Relaxed structures: Fm-3m Cu(111) on P2/c GdTaO4(010)

10 cells of Cu(111) on 2 of GdTaO4(010), with [01-1] along [100]; the film is strained by +1.8% and −3.2% in the plane and +0.5% along its normal. The learned potential PET-MAD placed the film on the substrate, for up to three pairs of terminations. DFT then relaxed up to 6 Å on each side of the interface, with the rest of the substrate held and the rest of the film rigid, and the same atoms of each slab alone.

The interface (Cu60Gd16O64Ta16), relaxed in r2SCAN+rVV10:
156
Lattice="5.141 0 0 1.2379 10.5791 0 0 0 48" pbc="T T F"
O 4.016 2.881 7.444
O 2.053 5.063 7.442
O 4.636 8.17 7.444
O 2.672 10.352 7.442
Gd 5.294 1.325 8.399
Gd 5.913 6.614 8.399
Ta 3.032 3.969 8.548
Ta 3.651 9.259 8.548
O 1.66 2.725 9.286
O 4.407 5.21 9.289
O 2.279 8.015 9.286
O 5.026 10.5 9.289
O 1.393 0.063 10.094
O 4.055 2.581 10.095
O 2.012 5.353 10.094
O 4.674 7.87 10.095
Ta 2.725 1.322 10.782
Ta 3.344 6.612 10.782
Gd 0.464 3.968 11.133
Gd 1.083 9.258 11.133
O 3.907 0.508 11.966
O 1.541 2.136 11.964
O 4.526 5.798 11.966
O 2.16 7.426 11.964
O 4.216 3.185 12.857
O 1.853 4.75 12.857
O 4.835 8.474 12.857
O 2.472 10.039 12.857
Gd 0.155 1.322 13.684
Gd 0.774 6.612 13.684
Ta 3.035 3.967 14.077
Ta 3.654 9.257 14.077
O 1.701 2.689 14.794
O 4.369 5.245 14.794
O 2.32 7.979 14.794
O 4.988 10.534 14.794
O 1.391 0.045 15.468
O 4.059 2.6 15.468
O 2.01 5.334 15.468
O 4.678 7.89 15.468
Ta 2.725 1.322 16.186
Ta 3.344 6.612 16.186
Gd 0.464 3.967 16.579
Gd 1.083 9.257 16.579
O 3.907 0.54 17.406
O 1.544 2.105 17.406
O 4.526 5.829 17.406
O 2.163 7.394 17.406
O 4.216 3.185 18.319
O 1.853 4.75 18.319
O 4.835 8.474 18.319
O 2.472 10.039 18.319
Gd 0.155 1.322 19.145
Gd 0.774 6.612 19.145
Ta 3.035 3.967 19.538
Ta 3.654 9.257 19.538
O 1.701 2.689 20.256
O 4.369 5.245 20.256
O 2.32 7.979 20.256
O 4.988 10.534 20.256
O 1.391 0.045 20.93
O 4.059 2.6 20.93
O 2.01 5.334 20.93
O 4.678 7.89 20.93
Ta 2.725 1.322 21.648
Ta 3.344 6.612 21.648
Gd 0.464 3.967 22.041
Gd 1.083 9.257 22.041
O 3.907 0.54 22.867
O 1.544 2.105 22.867
O 4.526 5.829 22.867
O 2.163 7.394 22.867
O 4.207 3.17 23.779
O 1.861 4.766 23.778
O 4.824 8.461 23.803
O 2.482 10.052 23.801
Gd 5.293 1.322 24.617
Gd 5.913 6.611 24.619
Ta 3.033 3.967 24.982
Ta 3.651 9.256 25.009
O 1.726 2.672 25.667
O 4.339 5.262 25.674
O 2.331 7.97 25.689
O 4.969 10.544 25.688
O 4.117 2.612 26.435
O 1.946 5.321 26.434
O 1.349 0.042 26.484
O 4.71 7.894 26.489
Ta 2.733 1.338 27.099
Ta 3.326 6.597 27.104
Gd 5.599 3.969 27.53
Gd 6.221 9.258 27.559
O 3.766 0.42 28.319
O 1.801 2.359 28.328
O 4.255 5.577 28.338
O 2.283 7.507 28.321
Cu 2.315 2.89 30.349
Cu 3.64 5.005 30.347
Cu 3.674 0.755 30.382
Cu 2.284 7.136 30.388
Cu 1.062 0.731 30.478
Cu 4.905 2.9 30.502
Cu 1.056 4.99 30.501
Cu 4.894 7.157 30.497
Cu 3.593 9.245 30.49
Cu 6.17 9.237 30.56
Cu 2.376 1.407 32.436
Cu 2.358 5.65 32.447
Cu 4.914 1.399 32.48
Cu 1.074 3.507 32.502
Cu 3.605 3.532 32.453
Cu 4.897 5.631 32.494
Cu 1.051 7.733 32.519
Cu 3.599 7.747 32.492
Cu 2.324 9.877 32.541
Cu 4.879 9.877 32.537
Cu 1.076 2.01 34.534
Cu 3.64 2.022 34.541
Cu 2.349 4.137 34.541
Cu 4.915 4.124 34.533
Cu 1.058 6.236 34.548
Cu 3.621 6.246 34.557
Cu 2.331 8.364 34.559
Cu 4.898 8.357 34.551
Cu 3.604 10.493 34.567
Cu 6.174 10.486 34.568
Cu 1.081 0.542 36.611
Cu 3.652 0.542 36.611
Cu 2.357 2.658 36.611
Cu 4.927 2.658 36.611
Cu 1.062 4.774 36.611
Cu 3.633 4.774 36.611
Cu 2.338 6.89 36.611
Cu 4.908 6.89 36.611
Cu 3.614 9.005 36.611
Cu 6.184 9.005 36.611
Cu 2.364 1.204 38.65
Cu 4.935 1.204 38.65
Cu 1.069 3.32 38.65
Cu 3.64 3.32 38.65
Cu 2.345 5.436 38.65
Cu 4.916 5.436 38.65
Cu 1.051 7.551 38.65
Cu 3.621 7.551 38.65
Cu 2.326 9.667 38.65
Cu 4.897 9.667 38.65
Cu 1.081 1.869 40.684
Cu 3.651 1.869 40.684
Cu 2.356 3.985 40.684
Cu 4.927 3.985 40.684
Cu 1.062 6.101 40.684
Cu 3.632 6.101 40.684
Cu 2.337 8.217 40.684
Cu 4.908 8.217 40.684
Cu 3.613 10.332 40.684
Cu 6.184 10.332 40.684

The strained slab of Fm-3m Cu(111) alone (Cu60), relaxed in r2SCAN+rVV10:
60
Lattice="5.141 0 0 1.2379 10.5791 0 0 0 24" pbc="T T F"
Cu 1.052 0.759 6.862
Cu 3.622 0.759 6.862
Cu 2.327 2.874 6.862
Cu 4.898 2.874 6.862
Cu 1.033 4.99 6.862
Cu 3.603 4.99 6.862
Cu 2.308 7.106 6.862
Cu 4.879 7.106 6.862
Cu 3.584 9.222 6.862
Cu 6.155 9.222 6.862
Cu 2.339 1.398 8.906
Cu 4.909 1.398 8.906
Cu 1.044 3.514 8.906
Cu 3.615 3.514 8.906
Cu 2.32 5.63 8.906
Cu 4.89 5.63 8.906
Cu 1.025 7.746 8.906
Cu 3.596 7.746 8.906
Cu 2.301 9.862 8.906
Cu 4.872 9.862 8.906
Cu 1.057 2.019 10.963
Cu 3.627 2.019 10.963
Cu 2.333 4.135 10.963
Cu 4.903 4.135 10.963
Cu 1.038 6.25 10.963
Cu 3.608 6.25 10.963
Cu 2.314 8.366 10.963
Cu 4.884 8.366 10.963
Cu 3.59 10.482 10.963
Cu 6.16 10.482 10.963
Cu 1.066 0.554 13.022
Cu 3.636 0.554 13.022
Cu 2.342 2.669 13.022
Cu 4.912 2.669 13.022
Cu 1.047 4.785 13.022
Cu 3.617 4.785 13.022
Cu 2.323 6.901 13.022
Cu 4.893 6.901 13.022
Cu 3.598 9.017 13.022
Cu 6.169 9.017 13.022
Cu 2.349 1.216 15.06
Cu 4.919 1.216 15.06
Cu 1.054 3.331 15.06
Cu 3.625 3.331 15.06
Cu 2.33 5.447 15.06
Cu 4.901 5.447 15.06
Cu 1.035 7.563 15.06
Cu 3.606 7.563 15.06
Cu 2.311 9.679 15.06
Cu 4.881 9.679 15.06
Cu 1.065 1.881 17.095
Cu 3.636 1.881 17.095
Cu 2.341 3.996 17.095
Cu 4.912 3.996 17.095
Cu 1.046 6.112 17.095
Cu 3.617 6.112 17.095
Cu 2.322 8.228 17.095
Cu 4.893 8.228 17.095
Cu 3.598 10.344 17.095
Cu 6.168 10.344 17.095
